Relaxed crystal structures

K2SnF6 (Fm-3m), relaxed in r2SCAN+U:
{"group": "Fm-3m", "cell": {"a": 8.425}, "sites": [["K", "8c", 0.25, 0.25, 0.25], ["Sn", "4a", 0, 0, 0], ["F", "24e", 0.2335, 0, 0]]}

CsKMo2F6 (F-43m), relaxed in r2SCAN+U:
{"group": "F-43m", "cell": {"a": 9.14}, "sites": [["Cs", "4a", 0, 0, 0], ["K", "4b", 0.5, 0.5, 0.5], ["Mo", "4c", 0.25, 0.25, 0.25], ["Mo", "4d", 0.75, 0.75, 0.75], ["F", "24g", 0.0244, 0.25, 0.25]]}

KMo2F7 (Fm-3m), relaxed in r2SCAN+U:
{"group": "Fm-3m", "cell": {"a": 8.233}, "sites": [["F", "4a", 0, 0, 0], ["K", "4b", 0.5, 0.5, 0.5], ["Mo", "8c", 0.25, 0.25, 0.25], ["F", "24d", 0, 0.25, 0.25]]}

KNb2MoF6 (R-3m), relaxed in r2SCAN+U:
{"group": "R-3m", "cell": {"a": 6.231, "c": 56.941}, "sites": [["K", "3a", 0, 0, 0], ["K", "3b", 0, 0, 0.5], ["K", "6c", 0, 0, 0.2492], ["Nb", "6c", 0, 0, 0.063], ["Nb", "6c", 0, 0, 0.1887], ["Nb", "6c", 0, 0, 0.3127], ["Nb", "6c", 0, 0, 0.4337], ["Mo", "6c", 0, 0, 0.1273], ["Mo", "6c", 0, 0, 0.3822], ["F", "9d", 0.5, 0, 0.5], ["F", "9e", 0.5, 0, 0], ["F", "18h", 0.1378, 0.8622, 0.0906], ["F", "18h", 0.1527, 0.8473, 0.9621], ["F", "18h", 0.1647, 0.8353, 0.4566]]}

KMo2F7 (Fm-3m), relaxed in HSE06:
{"group": "Fm-3m", "cell": {"a": 8.192}, "sites": [["F", "4a", 0, 0, 0], ["K", "4b", 0.5, 0.5, 0.5], ["Mo", "8c", 0.25, 0.25, 0.25], ["F", "24d", 0, 0.25, 0.25]]}

KMo2F6 (I4/mmm), relaxed in r2SCAN+U:
{"group": "I4/mmm", "cell": {"a": 6.135, "c": 8.353}, "sites": [["K", "2a", 0, 0, 0], ["Mo", "4d", 0, 0.5, 0.25], ["F", "4c", 0, 0.5, 0], ["F", "8f", 0.25, 0.25, 0.25]]}

KMo2F6 (I-4m2), relaxed in r2SCAN+U:
{"group": "I-4m2", "cell": {"a": 5.913, "c": 9.354}, "sites": [["K", "2a", 0, 0, 0], ["Mo", "2c", 0, 0.5, 0.25], ["Mo", "2d", 0, 0.5, 0.75], ["F", "4f", 0, 0.5, 0.0318], ["F", "8h", 0.2471, 0.7471, 0.25]]}
